Relaxed structures from a DFT study of CH3N(CH3)CH2C(CH3)O adsorbed on Cu(111)

They can include metastable forms and reference structures, such as a clean host or a free molecule. Learned potentials proposed many of the starting structures, and made any amorphous part.

A slab (C5Cu64H11NO), relaxed in rev-vdW-DF2 with the first 32 atoms held:
82
Lattice="10.2041 0 0 -5.102 8.837 0 0 0 25" pbc="T T F"
Cu 1.276 0.736 6
Cu 3.826 0.736 6
Cu 6.378 0.736 6
Cu 8.929 0.736 6
Cu 0 2.946 6
Cu 2.551 2.946 6
Cu 5.102 2.946 6
Cu 7.653 2.946 6
Cu -1.276 5.155 6
Cu 1.275 5.155 6
Cu 3.826 5.155 6
Cu 6.378 5.155 6
Cu -2.551 7.364 6
Cu 0 7.364 6
Cu 2.551 7.364 6
Cu 5.102 7.364 6
Cu 0 0 8.083
Cu 2.551 0 8.083
Cu 5.102 0 8.083
Cu 7.653 0 8.083
Cu -1.276 2.209 8.083
Cu 1.275 2.209 8.083
Cu 3.826 2.209 8.083
Cu 6.378 2.209 8.083
Cu -2.551 4.418 8.083
Cu 0 4.418 8.083
Cu 2.551 4.418 8.083
Cu 5.102 4.418 8.083
Cu -3.827 6.628 8.083
Cu -1.276 6.628 8.083
Cu 1.276 6.628 8.083
Cu 3.826 6.628 8.083
Cu -0.026 1.484 10.137
Cu 2.519 1.487 10.127
Cu 5.064 1.483 10.126
Cu 7.628 1.488 10.136
Cu -1.304 3.696 10.136
Cu 6.344 3.697 10.136
Cu -2.584 5.912 10.131
Cu -3.858 8.117 10.136
Cu 3.786 8.113 10.141
Cu 1.241 3.726 10.163
Cu 3.788 3.726 10.171
Cu -0.021 5.911 10.168
Cu 2.528 5.915 10.215
Cu 5.042 5.898 10.176
Cu -1.286 8.102 10.171
Cu 1.253 8.097 10.171
Cu 1.238 0.754 12.207
Cu 3.779 0.756 12.2
Cu 6.332 0.79 12.157
Cu 8.905 0.779 12.2
Cu -0.053 2.948 12.195
Cu 2.501 2.931 12.166
Cu 5.069 2.946 12.171
Cu 7.61 2.963 12.2
Cu -1.36 5.147 12.174
Cu 6.348 5.172 12.174
Cu -2.609 7.381 12.205
Cu 5.082 7.402 12.187
Cu 1.207 5.136 12.252
Cu -0.082 7.383 12.27
Cu 2.587 7.464 12.276
Cu 3.801 5.147 12.38
O 1.026 6.438 13.895
C 2.076 7.189 14.281
H 6.006 0.175 14.476
N 3.642 5.16 14.58
H 3.026 3.139 14.727
H 5.304 3.877 14.845
H 1.693 4.334 14.783
H 5.71 5.613 14.754
C 3.21 6.494 15.038
H 4.078 7.169 15.015
C 1.703 8.472 15.008
H 7.668 0.305 15.125
C 2.719 4.125 15.105
C 4.984 4.885 15.144
H 1.315 8.211 16.014
H 2.89 6.405 16.104
H 2.755 4.115 16.212
H 4.959 4.945 16.25

A slab (C5Cu64H11NO), relaxed in rev-vdW-DF2 with the first 32 atoms held:
82
Lattice="10.2041 0 0 -5.102 8.837 0 0 0 25" pbc="T T F"
Cu 1.276 0.736 6
Cu 3.826 0.736 6
Cu 6.378 0.736 6
Cu 8.929 0.736 6
Cu 0 2.946 6
Cu 2.551 2.946 6
Cu 5.102 2.946 6
Cu 7.653 2.946 6
Cu -1.276 5.155 6
Cu 1.275 5.155 6
Cu 3.826 5.155 6
Cu 6.378 5.155 6
Cu -2.551 7.364 6
Cu 0 7.364 6
Cu 2.551 7.364 6
Cu 5.102 7.364 6
Cu 0 0 8.083
Cu 2.551 0 8.083
Cu 5.102 0 8.083
Cu 7.653 0 8.083
Cu -1.276 2.209 8.083
Cu 1.275 2.209 8.083
Cu 3.826 2.209 8.083
Cu 6.378 2.209 8.083
Cu -2.551 4.418 8.083
Cu 0 4.418 8.083
Cu 2.551 4.418 8.083
Cu 5.102 4.418 8.083
Cu -3.827 6.628 8.083
Cu -1.276 6.628 8.083
Cu 1.276 6.628 8.083
Cu 3.826 6.628 8.083
Cu -0.034 1.492 10.137
Cu 2.514 1.492 10.142
Cu 5.068 1.494 10.147
Cu 7.624 1.488 10.135
Cu 1.244 3.697 10.129
Cu 3.791 3.702 10.147
Cu 6.341 3.703 10.139
Cu 2.52 5.91 10.131
Cu 5.068 5.914 10.14
Cu -3.861 8.12 10.137
Cu 3.797 8.121 10.134
Cu -1.306 3.726 10.178
Cu -2.566 5.899 10.184
Cu -0.055 5.914 10.202
Cu -1.3 8.116 10.164
Cu 1.231 8.112 10.16
Cu 1.232 0.76 12.212
Cu 3.776 0.781 12.196
Cu 6.345 0.772 12.192
Cu 8.893 0.756 12.199
Cu -0.021 2.953 12.181
Cu 2.513 2.968 12.218
Cu 5.056 2.974 12.214
Cu 7.6 2.958 12.166
Cu 1.266 5.156 12.162
Cu 3.789 5.178 12.216
Cu 6.317 5.175 12.189
Cu -2.613 7.403 12.182
Cu 2.535 7.382 12.173
Cu 5.061 7.388 12.21
Cu -0.041 7.4 12.273
Cu -1.315 5.17 12.413
O 0.169 7.542 14.503
H 7.441 3.537 14.709
H -1.064 2.99 14.763
N -1.334 5.094 14.777
H 0.687 4.533 14.924
H -3.304 5.818 14.93
H 2.753 6.526 14.977
H -2.047 7.081 15.016
C -1.774 3.735 15.15
C 0.662 6.632 15.172
C -2.307 6.062 15.324
C -0.002 5.289 15.357
C 2.027 6.775 15.778
H 2.207 7.818 16.067
H -1.844 3.636 16.253
H -2.333 6.002 16.432
H -0.025 5.089 16.454
H 2.202 6.093 16.622

A slab (C5Cu64H11NO), relaxed in rev-vdW-DF2 with the first 32 atoms held:
82
Lattice="10.2041 0 0 -5.102 8.837 0 0 0 25" pbc="T T F"
Cu 1.276 0.736 6
Cu 3.826 0.736 6
Cu 6.378 0.736 6
Cu 8.929 0.736 6
Cu 0 2.946 6
Cu 2.551 2.946 6
Cu 5.102 2.946 6
Cu 7.653 2.946 6
Cu -1.276 5.155 6
Cu 1.275 5.155 6
Cu 3.826 5.155 6
Cu 6.378 5.155 6
Cu -2.551 7.364 6
Cu 0 7.364 6
Cu 2.551 7.364 6
Cu 5.102 7.364 6
Cu 0 0 8.083
Cu 2.551 0 8.083
Cu 5.102 0 8.083
Cu 7.653 0 8.083
Cu -1.276 2.209 8.083
Cu 1.275 2.209 8.083
Cu 3.826 2.209 8.083
Cu 6.378 2.209 8.083
Cu -2.551 4.418 8.083
Cu 0 4.418 8.083
Cu 2.551 4.418 8.083
Cu 5.102 4.418 8.083
Cu -3.827 6.628 8.083
Cu -1.276 6.628 8.083
Cu 1.276 6.628 8.083
Cu 3.826 6.628 8.083
Cu -0.032 1.489 10.136
Cu 2.518 1.493 10.149
Cu 5.067 1.492 10.142
Cu 1.244 3.704 10.137
Cu 3.794 3.704 10.14
Cu -2.587 5.913 10.137
Cu -0.03 5.911 10.139
Cu 2.519 5.912 10.142
Cu 5.066 5.909 10.14
Cu -3.861 8.12 10.148
Cu 1.244 8.119 10.143
Cu 3.791 8.119 10.14
Cu 7.618 1.516 10.186
Cu -1.331 3.691 10.181
Cu 6.363 3.69 10.186
Cu -1.309 8.121 10.15
Cu 6.319 0.745 12.184
Cu 8.904 0.744 12.182
Cu 1.239 0.757 12.213
Cu 3.78 0.759 12.216
Cu -0.015 2.959 12.168
Cu 2.51 2.971 12.213
Cu 5.038 2.962 12.187
Cu -1.312 5.205 12.168
Cu 1.239 5.18 12.2
Cu 3.783 5.18 12.203
Cu 6.332 5.202 12.182
Cu -2.593 7.393 12.215
Cu -0.04 7.387 12.214
Cu 2.511 7.385 12.205
Cu 5.06 7.387 12.212
Cu 7.608 2.966 12.431
H -0.446 3.09 14.603
H -1.254 4.652 14.554
N 7.657 2.997 14.693
H 6.71 1.115 14.809
H 8.492 1.055 14.832
H 5.571 3.288 14.819
H 6.535 4.788 14.823
C -1.285 3.661 15.053
C 7.614 1.606 15.202
C 6.49 3.755 15.202
H 1.122 4.38 16.044
H 7.598 1.583 16.303
H 6.468 3.763 16.303
C -0.938 3.882 16.524
H 0.108 5.749 16.509
C 0.322 4.691 16.734
O -1.614 3.461 17.447
H 0.654 4.607 17.774

A slab (C5Cu64H11NO), relaxed in rev-vdW-DF2 with the first 32 atoms held:
82
Lattice="10.2041 0 0 -5.102 8.837 0 0 0 25" pbc="T T F"
Cu 1.276 0.736 6
Cu 3.826 0.736 6
Cu 6.378 0.736 6
Cu 8.929 0.736 6
Cu 0 2.946 6
Cu 2.551 2.946 6
Cu 5.102 2.946 6
Cu 7.653 2.946 6
Cu -1.276 5.155 6
Cu 1.275 5.155 6
Cu 3.826 5.155 6
Cu 6.378 5.155 6
Cu -2.551 7.364 6
Cu 0 7.364 6
Cu 2.551 7.364 6
Cu 5.102 7.364 6
Cu 0 0 8.083
Cu 2.551 0 8.083
Cu 5.102 0 8.083
Cu 7.653 0 8.083
Cu -1.276 2.209 8.083
Cu 1.275 2.209 8.083
Cu 3.826 2.209 8.083
Cu 6.378 2.209 8.083
Cu -2.551 4.418 8.083
Cu 0 4.418 8.083
Cu 2.551 4.418 8.083
Cu 5.102 4.418 8.083
Cu -3.827 6.628 8.083
Cu -1.276 6.628 8.083
Cu 1.276 6.628 8.083
Cu 3.826 6.628 8.083
Cu -0.033 1.492 10.141
Cu 2.518 1.493 10.143
Cu 5.067 1.49 10.138
Cu 7.62 1.492 10.137
Cu -1.309 3.7 10.147
Cu 1.244 3.698 10.141
Cu 3.792 3.696 10.133
Cu 6.342 3.696 10.137
Cu -2.583 5.913 10.139
Cu -0.034 5.91 10.137
Cu -1.311 8.126 10.132
Cu 2.513 5.935 10.174
Cu 5.068 5.923 10.154
Cu -3.874 8.117 10.163
Cu 1.264 8.112 10.177
Cu 3.783 8.105 10.206
Cu 1.241 0.778 12.194
Cu 3.787 0.765 12.205
Cu 6.33 0.781 12.185
Cu 8.888 0.792 12.181
Cu -0.041 2.975 12.217
Cu 2.511 2.97 12.216
Cu 5.06 2.969 12.211
Cu 7.61 2.974 12.213
Cu -1.317 5.176 12.205
Cu 1.223 5.163 12.183
Cu 3.782 5.151 12.16
Cu 6.349 5.16 12.173
Cu -2.577 7.388 12.191
Cu -0.059 7.389 12.167
Cu 5.071 7.388 12.274
Cu 2.502 7.386 12.412
O 5.296 7.212 14.509
H 0.383 7.922 14.716
H 0.695 6.165 14.771
N 2.428 7.388 14.779
H 7.246 0.63 14.926
H 2.88 5.341 14.936
H 8.951 0.113 15.008
H 5.614 4.454 14.976
C 4.723 6.349 15.174
C 1.022 7.141 15.156
C 2.829 8.703 15.32
C 3.226 6.306 15.362
C 5.489 5.21 15.78
H 6.494 5.54 16.072
H 0.905 7.158 16.259
H 2.767 8.701 16.428
H 3.043 6.239 16.46
H 4.968 4.733 16.62

A slab (C5Cu64H11NO), relaxed in rev-vdW-DF2 with the first 32 atoms held:
82
Lattice="10.2041 0 0 -5.102 8.837 0 0 0 25" pbc="T T F"
Cu 1.276 0.736 6
Cu 3.826 0.736 6
Cu 6.378 0.736 6
Cu 8.929 0.736 6
Cu 0 2.946 6
Cu 2.551 2.946 6
Cu 5.102 2.946 6
Cu 7.653 2.946 6
Cu -1.276 5.155 6
Cu 1.275 5.155 6
Cu 3.826 5.155 6
Cu 6.378 5.155 6
Cu -2.551 7.364 6
Cu 0 7.364 6
Cu 2.551 7.364 6
Cu 5.102 7.364 6
Cu 0 0 8.083
Cu 2.551 0 8.083
Cu 5.102 0 8.083
Cu 7.653 0 8.083
Cu -1.276 2.209 8.083
Cu 1.275 2.209 8.083
Cu 3.826 2.209 8.083
Cu 6.378 2.209 8.083
Cu -2.551 4.418 8.083
Cu 0 4.418 8.083
Cu 2.551 4.418 8.083
Cu 5.102 4.418 8.083
Cu -3.827 6.628 8.083
Cu -1.276 6.628 8.083
Cu 1.276 6.628 8.083
Cu 3.826 6.628 8.083
Cu -0.033 1.493 10.14
Cu 2.518 1.494 10.138
Cu -1.306 3.701 10.141
Cu 1.242 3.698 10.136
Cu 3.789 3.7 10.132
Cu 6.346 3.704 10.136
Cu -2.584 5.913 10.148
Cu -0.035 5.91 10.132
Cu 5.07 5.911 10.144
Cu -3.858 8.123 10.143
Cu -1.314 8.122 10.13
Cu 5.087 1.478 10.177
Cu 7.599 1.483 10.181
Cu 2.516 5.926 10.159
Cu 1.252 8.137 10.2
Cu 3.785 8.115 10.162
Cu 1.237 0.763 12.213
Cu 3.764 0.753 12.183
Cu 8.911 0.771 12.179
Cu -0.04 2.971 12.21
Cu 2.507 2.968 12.198
Cu 5.057 2.989 12.166
Cu 7.618 2.99 12.185
Cu -1.319 5.178 12.217
Cu 1.22 5.163 12.172
Cu 3.793 5.166 12.191
Cu 6.341 5.181 12.211
Cu -2.594 7.388 12.219
Cu -0.075 7.376 12.162
Cu 5.083 7.386 12.193
Cu 2.521 7.383 12.272
Cu 6.332 0.767 12.411
O 2.507 7.115 14.504
H 5.709 2.863 14.708
N 6.295 0.833 14.774
H 4.358 1.697 14.768
H 7.938 2.139 14.917
H -0.334 8.234 14.929
H 8.364 0.41 15.005
H 0.32 5.42 14.981
C 5.365 1.916 15.15
C 1.474 7.167 15.173
C 7.631 1.162 15.314
C 0.671 8.431 15.358
C 0.892 5.928 15.785
H 1.694 5.244 16.092
H 5.321 2.027 16.254
H 7.597 1.218 16.423
H 0.516 8.556 16.455
H 0.206 6.134 16.617
